Relaxed crystal structures

MgFeAl2Cr2O8 (Imm2), relaxed in r2SCAN:
{"group": "Imm2", "cell": {"a": 5.867, "b": 5.769, "c": 8.233}, "sites": [["Fe", "2a", 0, 0, 0.125], ["Mg", "2b", 0, 0.5, 0.8831], ["Al", "4d", 0, 0.2469, 0.5091], ["Cr", "4c", 0.2526, 0, 0.758], ["O", "4d", 0, 0.2671, 0.278], ["O", "4c", 0.2847, 0, 0.9993], ["O", "4d", 0, 0.2297, 0.7396], ["O", "4c", 0.22, 0, 0.5163]]}

Ca2FeCr2TiO8 (Pmn21), relaxed in r2SCAN:
{"group": "Pmn2_1", "cell": {"a": 2.987, "b": 9.12, "c": 10.773}, "sites": [["Ca", "2a", 0, 0.5144, 0.656], ["Ca", "2a", 0, 0.0078, 0.8387], ["Fe", "2a", 0, 0.1584, 0.1057], ["Ti", "2a", 0, 0.6686, 0.3962], ["Cr", "2a", 0, 0.1936, 0.6097], ["Cr", "2a", 0, 0.6905, 0.8852], ["O", "2a", 0, 0.946, 0.1588], ["O", "2a", 0, 0.8636, 0.4625], ["O", "2a", 0, 0.2803, 0.7806], ["O", "2a", 0, 0.1704, 0.4264], ["O", "2a", 0, 0.455, 0.3395], ["O", "2a", 0, 0.3721, 0.0188], ["O", "2a", 0, 0.7709, 0.7189], ["O", "2a", 0, 0.6669, 0.0719]]}

Ca2CoAlCr2O8 (P21/c), relaxed in r2SCAN:
{"group": "P2_1/c", "cell": {"a": 5.865, "b": 10.432, "c": 8.979, "beta": 90.02}, "sites": [["Ca", "4e", 0.1241, 0.6587, 0.759], ["Ca", "4e", 0.6256, 0.6597, 0.7588], ["Co", "4e", 0.1258, 0.0995, 0.4185], ["Cr", "4e", 0.6241, 0.1014, 0.4166], ["Cr", "4e", 0.1229, 0.6125, 0.4403], ["Al", "4e", 0.6246, 0.6105, 0.4384], ["O", "4e", 0.1339, 0.1558, 0.2016], ["O", "4e", 0.616, 0.1585, 0.1978], ["O", "4e", 0.1205, 0.476, 0.1137], ["O", "4e", 0.6291, 0.477, 0.1162], ["O", "4e", 0.1209, 0.7865, 0.5298], ["O", "4e", 0.628, 0.7832, 0.5254], ["O", "4e", 0.1316, 0.4253, 0.42], ["O", "4e", 0.621, 0.4293, 0.4198]]}

Ca2MnCr2VO8 (Pc), relaxed in r2SCAN+U:
{"group": "Pc", "cell": {"a": 3.001, "b": 9.095, "c": 11.029, "beta": 103.63}, "sites": [["Ca", "2a", 0, 0.0095, 0], ["Ca", "2a", 0.1715, 0.4884, 0.6821], ["Mn", "2a", 0.7155, 0.1661, 0.7376], ["Cr", "2a", 0.2232, 0.191, 0.2277], ["Cr", "2a", 0.9213, 0.3093, 0.4519], ["V", "2a", 0.4324, 0.3342, 0.9432], ["O", "2a", 0.0617, 0.276, 0.0574], ["O", "2a", 0.0696, 0.2238, 0.6221], ["O", "2a", 0.3903, 0.1684, 0.4126], ["O", "2a", 0.3994, 0.133, 0.8691], ["O", "2a", 0.4739, 0.4525, 0.4992], ["O", "2a", 0.6754, 0.0489, 0.1797], ["O", "2a", 0.757, 0.333, 0.2671], ["O", "2a", 0.8014, 0.3671, 0.8141]]}

LiMgFeCr2VO8 (C2/m), relaxed in r2SCAN:
{"group": "C2/m", "cell": {"a": 10.133, "b": 5.912, "c": 11.773, "beta": 125.31}, "sites": [["Li", "4i", 0.369, 0, 0.0613], ["Mg", "4i", 0.3769, 0, 0.5663], ["Fe", "2a", 0, 0, 0], ["Fe", "2c", 0, 0, 0.5], ["V", "4i", -0.0055, 0, 0.2415], ["Cr", "8j", 0.2484, 0.2497, 0.248], ["O", "4i", 0.2401, 0, 0.3598], ["O", "4i", 0.2382, 0, 0.8576], ["O", "4i", 0.236, 0, 0.1331], ["O", "4i", 0.2399, 0, 0.6323], ["O", "8j", 0.009, 0.2261, 0.138], ["O", "8j", 0.0106, 0.2267, 0.6346]]}

Li4Fe3Cr3V2O16 (P-1), relaxed in r2SCAN+U:
{"group": "P-1", "cell": {"a": 5.893, "b": 5.799, "c": 11.689, "alpha": 119.2, "beta": 119.71, "gamma": 60.48}, "sites": [["Li", "2i", 0.3655, 0.3687, 0.0634], ["Li", "2i", 0.3714, 0.3749, 0.5676], ["Fe", "1a", 0, 0, 0], ["Cr", "1b", 0, 0, 0.5], ["V", "2i", 1.0112, 1.0056, 0.2553], ["Cr", "2i", -0.0034, 0.4999, 0.2487], ["Fe", "2i", 0.5102, -0.0064, 0.2484], ["O", "2i", 0.2268, 0.2287, 0.3587], ["O", "2i", 0.2238, 0.2345, 0.8566], ["O", "2i", 0.2338, 0.2366, 0.1327], ["O", "2i", 0.2324, 0.2394, 0.6312], ["O", "2i", 0.7858, 0.2308, 0.1385], ["O", "2i", 0.2269, 0.7838, 0.1395], ["O", "2i", 0.7914, 0.2312, 0.6342], ["O", "2i", 0.2228, 0.7872, 0.6341]]}

LiMgFeCr2NbO8 (C2/m), relaxed in r2SCAN:
{"group": "C2/m", "cell": {"a": 10.404, "b": 5.972, "c": 11.957, "beta": 125.46}, "sites": [["Li", "4i", 0.3796, 0, 0.0719], ["Mg", "4i", 0.3746, 0, 0.5691], ["Fe", "2a", 0, 0, 0], ["Fe", "2c", 0, 0, 0.5], ["Nb", "4i", 0.9835, 0, 0.2348], ["Cr", "8j", 0.2515, 0.2443, 0.253], ["O", "4i", 0.2391, 0, 0.3627], ["O", "4i", 0.2418, 0, 0.8584], ["O", "4i", 0.237, 0, 0.1358], ["O", "4i", 0.2373, 0, 0.6324], ["O", "8j", 0.0178, 0.236, 0.1425], ["O", "8j", 0.0123, 0.2381, 0.6396]]}

SrCr2O4 (Pmmn), relaxed in r2SCAN+U:
{"group": "Pmmn", "origin": 2, "cell": {"a": 11.649, "b": 5.88, "c": 5.133}, "sites": [["Sr", "2b", 0.25, 0.75, 0.6387], ["Sr", "2a", 0.25, 0.25, 0.0443], ["Cr", "4d", 0.5, 0.5, 0.5], ["Cr", "4f", 0.5068, 0.25, -0.0036], ["O", "4f", 0.4151, 0.25, 0.3269], ["O", "4f", 0.5915, 0.25, 0.6655], ["O", "8g", 0.594, 0.503, 0.1662]]}
